Relaxed surfaces of TaPt5Be (P4/mmm)

Miller indices refer to the conventional cell with roughly a = 3.9 Å, c = 6.7 Å. A slab's termination, or an adsorbate's site, needn't be the most stable one. Unless it was free, the lattice is the bulk crystal's, which may come from another functional.

A (001) slab (4 Be, 20 Pt and 4 Ta atoms), relaxed in r2SCAN:
28
Lattice="5.543 0 0 0 5.543 0 0 0 28.3587" pbc="T T F"
Be 2.771 0 7.91
Pt 1.354 1.418 8.874
Pt 4.189 1.418 8.874
Pt 1.354 4.125 8.874
Pt 4.189 4.125 8.874
Ta 0 0 10.813
Pt 2.771 0 10.78
Ta 2.771 2.771 10.813
Pt 0 2.771 10.865
Pt 1.392 1.379 12.783
Pt 4.151 1.379 12.783
Pt 1.392 4.164 12.783
Pt 4.151 4.164 12.783
Be 2.771 0 14.198
Be 0 2.771 14.161
Pt 1.379 1.392 15.576
Pt 4.164 1.392 15.576
Pt 1.379 4.151 15.576
Pt 4.164 4.151 15.576
Ta 0 0 17.545
Pt 2.771 0 17.494
Ta 2.771 2.771 17.545
Pt 0 2.771 17.578
Pt 1.418 1.354 19.484
Pt 4.125 1.354 19.484
Pt 1.418 4.189 19.484
Pt 4.125 4.189 19.484
Be 0 2.771 20.448

A (001) slab (2 Be, 10 Pt and 2 Ta atoms), relaxed in r2SCAN with the first 7 atoms held:
14
Lattice="3.9195 0 0 0 3.9195 0 0 0 26.9579" pbc="T T F"
Ta 0 0 10.815
Pt 1.96 1.96 10.815
Pt 1.96 0 12.779
Pt 0 1.96 12.779
Be 1.96 1.96 14.179
Pt 1.96 0 15.58
Pt 0 1.96 15.58
Be 1.96 1.96 7.744
Pt 1.96 0 8.824
Pt 0 1.96 8.824
Ta 0 0 17.517
Pt 1.96 1.96 17.587
Pt 1.96 0 19.428
Pt 0 1.96 19.428

A (112) slab (5 Be, 25 Pt and 5 Ta atoms), relaxed in r2SCAN:
35
Lattice="5.543 0 0 0 8.7183 0 0 0 23.8149" pbc="T T F"
Pt 1.411 2.853 7.461
Pt 4.132 2.853 7.461
Pt 2.771 5.17 7.473
Be 0 0.777 7.747
Ta 0 5.245 7.825
Pt 1.397 7.53 7.859
Pt 4.146 7.53 7.859
Pt 1.402 1.003 9.572
Pt 4.141 1.003 9.572
Ta 2.771 3.448 9.656
Pt 0 3.378 9.769
Be 2.771 7.789 9.776
Pt 1.394 5.807 9.997
Pt 4.149 5.807 9.997
Pt 1.391 8.005 11.737
Pt 4.152 8.005 11.737
Ta 0 1.67 11.907
Pt 2.771 1.67 11.907
Be 0 6.029 11.907
Pt 1.391 4.053 12.078
Pt 4.152 4.053 12.078
Pt 1.394 6.251 13.818
Pt 4.149 6.251 13.818
Be 2.771 4.269 14.039
Pt 0 8.68 14.046
Pt 1.402 2.337 14.243
Pt 4.141 2.337 14.243
Ta 2.771 8.61 14.159
Pt 1.397 4.528 15.956
Pt 4.146 4.528 15.956
Ta 0 6.813 15.99
Be 0 2.563 16.068
Pt 2.771 6.888 16.342
Pt 1.411 0.487 16.354
Pt 4.132 0.487 16.354

A (111) slab (8 Be, 40 Pt and 8 Ta atoms), relaxed in r2SCAN:
56
Lattice="5.543 0 0 0 14.5554 0 0 0 25.1506" pbc="T T F"
Be 0 1.855 7.785
Pt 1.424 0.2 8.276
Pt 4.119 0.2 8.276
Pt 1.407 7.507 8.394
Pt 4.136 7.507 8.394
Pt 2.771 12.38 8.645
Pt 0 5.196 8.67
Ta 2.771 5.291 8.932
Ta 0 12.561 8.88
Pt 1.406 2.912 9.147
Pt 4.137 2.912 9.147
Pt 1.413 10.139 9.184
Pt 4.13 10.139 9.184
Be 2.771 1.079 9.982
Be 0 8.355 10.072
Pt 1.396 13.738 10.802
Pt 4.147 13.738 10.802
Pt 1.378 6.474 10.874
Pt 4.165 6.474 10.874
Ta 0 4.105 11.169
Pt 0 11.366 11.232
Ta 2.771 11.367 11.159
Pt 2.771 4.109 11.299
Pt 1.39 1.8 11.794
Pt 4.153 1.8 11.794
Pt 1.383 9.086 11.856
Pt 4.16 9.086 11.856
Be 0 14.497 12.534
Be 2.771 7.226 12.616
Pt 1.388 12.637 13.295
Pt 4.155 12.637 13.295
Pt 1.381 5.368 13.356
Pt 4.162 5.368 13.356
Pt 0 3.058 13.852
Pt 2.771 10.357 13.919
Ta 2.771 3.062 13.981
Ta 0 10.356 13.992
Pt 1.393 0.693 14.277
Pt 4.15 0.693 14.277
Pt 1.376 7.985 14.349
Pt 4.167 7.985 14.349
Be 2.771 13.368 15.078
Be 0 6.088 15.169
Pt 1.366 4.256 16.003
Pt 4.177 4.256 16.003
Pt 1.359 11.583 15.966
Pt 4.184 11.583 15.966
Ta 0 1.877 16.219
Ta 2.771 9.162 16.271
Pt 2.771 1.971 16.481
Pt 0 9.343 16.506
Pt 1.365 14.216 16.757
Pt 4.178 14.216 16.757
Pt 1.347 6.967 16.874
Pt 4.196 6.967 16.874
Be 2.771 5.312 17.366

A (113) slab (12 Be, 60 Pt and 12 Ta atoms), relaxed in r2SCAN:
84
Lattice="5.543 0 0 0 21.3929 0 0 0 25.3616" pbc="T T F"
Pt 1.435 2.092 7.686
Pt 4.108 2.092 7.686
Pt 1.385 12.81 7.704
Pt 4.158 12.81 7.704
Be 0 0.339 7.785
Pt 2.771 4.35 8.181
Pt 0 15.003 8.161
Ta 0 4.313 8.549
Ta 2.771 15.021 8.574
Pt 1.395 6.536 9.043
Pt 4.148 6.536 9.043
Pt 1.371 17.207 9.027
Pt 4.172 17.207 9.027
Be 2.771 19.147 9.222
Be 0 8.466 9.296
Pt 1.397 10.454 9.413
Pt 4.146 10.454 9.413
Pt 1.416 21.106 9.365
Pt 4.127 21.106 9.365
Ta 0 12.818 9.948
Pt 0 2.022 10.037
Ta 2.771 2.111 9.958
Pt 2.771 12.723 10.026
Pt 1.395 4.369 10.773
Pt 4.148 4.369 10.773
Pt 1.375 15.075 10.791
Pt 4.168 15.075 10.791
Be 2.771 6.353 10.966
Be 0 17.067 10.969
Pt 1.381 18.997 11.135
Pt 4.162 18.997 11.135
Pt 1.399 8.291 11.16
Pt 4.144 8.291 11.16
Pt 0 10.579 11.798
Ta 2.771 10.61 11.784
Ta 0 21.3 11.79
Pt 2.771 21.293 11.827
Pt 1.39 2.204 12.432
Pt 4.153 2.204 12.432
Pt 1.379 12.909 12.432
Pt 4.164 12.909 12.432
Be 0 4.199 12.673
Be 2.771 14.89 12.688
Pt 1.392 6.18 12.929
Pt 4.151 6.18 12.929
Pt 1.382 16.884 12.929
Pt 4.161 16.884 12.929
Pt 0 19.189 13.534
Ta 0 8.478 13.578
Pt 2.771 8.509 13.563
Ta 2.771 19.182 13.572
Pt 1.39 0.092 14.226
Pt 4.153 0.092 14.226
Pt 1.373 10.798 14.202
Pt 4.17 10.798 14.202
Be 2.771 2.021 14.393
Be 0 12.735 14.396
Pt 1.397 4.013 14.571
Pt 4.146 4.013 14.571
Pt 1.376 14.72 14.588
Pt 4.167 14.72 14.588
Pt 0 6.365 15.335
Pt 2.771 17.066 15.325
Ta 2.771 6.27 15.414
Ta 0 16.978 15.403
Pt 1.375 8.635 15.949
Pt 4.168 8.635 15.949
Pt 1.356 19.376 15.996
Pt 4.187 19.376 15.996
Be 2.771 10.622 16.065
Be 0 21.335 16.139
Pt 1.4 1.881 16.335
Pt 4.143 1.881 16.335
Pt 1.377 12.552 16.318
Pt 4.166 12.552 16.318
Ta 0 4.067 16.788
Ta 2.771 14.775 16.813
Pt 2.771 4.085 17.201
Pt 0 14.738 17.181
Be 2.771 18.749 17.576
Pt 1.386 6.279 17.657
Pt 4.157 6.279 17.657
Pt 1.336 16.996 17.675
Pt 4.207 16.996 17.675
